Relaxed structures from a DFT study of interstitial O in amorphous InGaZnO4 (cooled at 270 K/ps)

They can include metastable forms and reference structures, such as a clean host or a free molecule. Learned potentials proposed many of the starting structures, and made any amorphous part.

A periodic cell (Ga24In24O97Zn24, charge -2), relaxed in HSE06:
169
Lattice="13.0612 0 0 0 13.0612 0 0 0 13.0612" pbc="T T T"
In 2.25 12.236 0.01
Ga 1.21 2.593 0.211
O 2.142 4.263 0.158
O 9.628 6.032 0.386
O 10.696 13.049 0.425
In 7.658 6.878 0.539
O 6.703 1.871 0.582
O 12.505 1.925 0.577
O 10.812 10.103 0.635
O 3.34 10.671 0.66
Ga 11.809 11.615 0.689
O 8.518 8.857 0.813
Ga 6.729 3.63 0.881
In 11.529 6.114 1.124
O 5.652 8.54 1.152
O 7.8 12.129 1.222
In 6.892 10.272 1.596
O 5.195 4.3 1.713
In 5.779 0.244 1.77
Ga 11.531 1.054 1.939
O 11.814 7.956 1.895
O 1.709 2.691 2.098
O 2.2 12.684 2.055
O 7.964 4.05 2.191
In 3.198 4.385 2.152
O 11.49 4.476 2.305
In 10 9.08 2.34
O 12.139 12.317 2.413
O 6.919 6.806 2.545
O 5.357 11.339 2.521
Zn 8.599 0.122 2.596
O 4.351 1.581 2.57
O 9.875 1.625 2.638
Zn 9.73 3.704 2.724
O 3.362 8.438 2.675
In 3.417 10.539 2.711
Ga 2.61 1.253 2.794
O 1.495 5.414 2.79
Ga 5.108 7.698 2.771
O 1.093 10.148 2.782
Zn 6.524 4.997 3.094
Ga 12.913 8.876 3.056
In 0.167 3.806 3.182
O 8.205 10.036 3.283
O 6.945 0.729 3.484
O 12.375 1.839 3.509
O 4.289 6.162 3.511
In 0.877 12.033 3.56
In 2.311 7.044 3.915
Zn 7.669 8.066 3.917
O 11.432 9.751 3.884
O 9.517 7.816 4.008
Zn 4.908 2.575 4.164
O 5.844 8.654 4.205
O 0.399 7.678 4.286
O 9.438 12.532 4.335
O 1.763 0.847 4.397
O 3.3 3.676 4.368
Zn 11.117 11.616 4.408
O 2.919 11.378 4.613
In 9.826 1.491 4.814
O 9.729 3.634 4.774
O 6.192 4.056 4.755
In 8.125 10.925 5.164
O 12.688 12.54 5.186
Ga 6.562 0.632 5.26
Ga 13.059 1.488 5.267
O 0.113 3.583 5.297
Ga 10.46 8.745 5.291
In 4.601 5.309 5.443
O 4.804 1.116 5.478
Zn 7.943 3.74 5.61
O 2.497 5.91 5.785
O 2.659 8.503 5.785
O 7.994 1.693 5.91
In 3.021 0.212 6.036
Zn 11.277 3.791 6.019
Ga 5.677 8.678 6.03
O 9.988 10.416 5.966
In 2.084 3.814 6.117
Zn 13.025 8.035 6.091
Ga 2.987 10.242 6.081
O 6.821 12.116 6.155
O 11.353 1.702 6.252
O 11.19 7.461 6.275
O 7.469 9.139 6.367
O 5.45 6.928 6.507
O 1.534 1.673 6.728
O 4.711 10.089 6.725
Zn 13.044 11.662 6.87
O 12.611 9.802 6.992
O 1.969 11.529 7.027
O 4.146 4.119 7.138
Ga 2.464 7.221 7.104
O 7.735 4.46 7.384
O 10.736 4.679 7.638
Zn 5.626 11.572 7.613
O 0.761 7.349 7.738
Zn 10.29 11.254 7.744
Zn 7.973 1.323 7.878
Zn 5.985 3.832 7.906
Zn 10.787 6.681 7.934
O 4.019 12.848 7.99
O 6.167 1.921 8.062
O 1.419 4.138 8.132
Ga 8.064 8.779 8.103
O 11.85 12.37 8.213
Zn 5.523 6.733 8.445
O 9.194 12.945 8.359
In 10.989 1.245 8.493
Ga 1.282 2.153 8.55
O 3.5 6.766 8.536
O 9.046 7.299 8.474
Ga 9.132 4.322 8.563
In 0.382 9.181 8.726
O 9.021 10.182 8.744
Ga 4.679 1.328 8.834
O 12.552 2.583 8.768
Zn 12.561 4.523 8.791
O 9.302 2.489 8.902
O 6.458 8.355 9.031
O 2.479 9.41 8.989
In 3.269 4.654 9.098
In 2.434 11.608 9.111
O 3.176 2.474 9.283
O 5.427 5.032 9.444
O 6.282 11.582 9.403
O 1.437 0.503 9.488
O 11.778 6.105 9.58
In 8.285 11.768 9.891
O 0.545 10.967 10.032
Zn 12.77 12.692 10.057
O 8.709 5.04 10.239
In 2.767 7.709 10.295
Zn 8.918 7.006 10.369
O 4.869 0.887 10.598
O 2.088 5.701 10.599
O 11.476 0.847 10.683
O 12.945 8.569 10.659
Zn 2.862 1.135 10.841
Zn 8.794 2.103 10.811
Zn 6.704 4.628 10.822
Ga 6.165 8.482 10.852
O 6.959 2.75 10.996
Ga 11.916 7.125 11.063
In 5.142 11.807 11.131
O 3.066 11.858 11.077
O 7.977 0.326 11.301
O 4.578 7.632 11.312
O 10.32 7.965 11.434
O 0.256 3.303 11.647
O 7.553 7.601 11.609
Ga 0.77 9.925 11.591
O 9.064 10.883 11.61
O 5.758 9.986 11.834
Ga 6.335 1.266 11.904
Ga 11.757 2.199 11.905
Ga 1.063 4.992 11.927
O 10.103 2.967 11.967
O 2.169 8.819 11.982
Zn 9.233 4.622 12.212
O 12.704 6.124 12.432
Ga 9.632 9.373 12.395
O 2.165 1.18 12.593
O 7.182 4.965 12.708
O 0.319 11.273 12.787
Zn 8.979 12.498 12.77
O 5.38 12.92 12.823
In 4.098 9.014 12.873
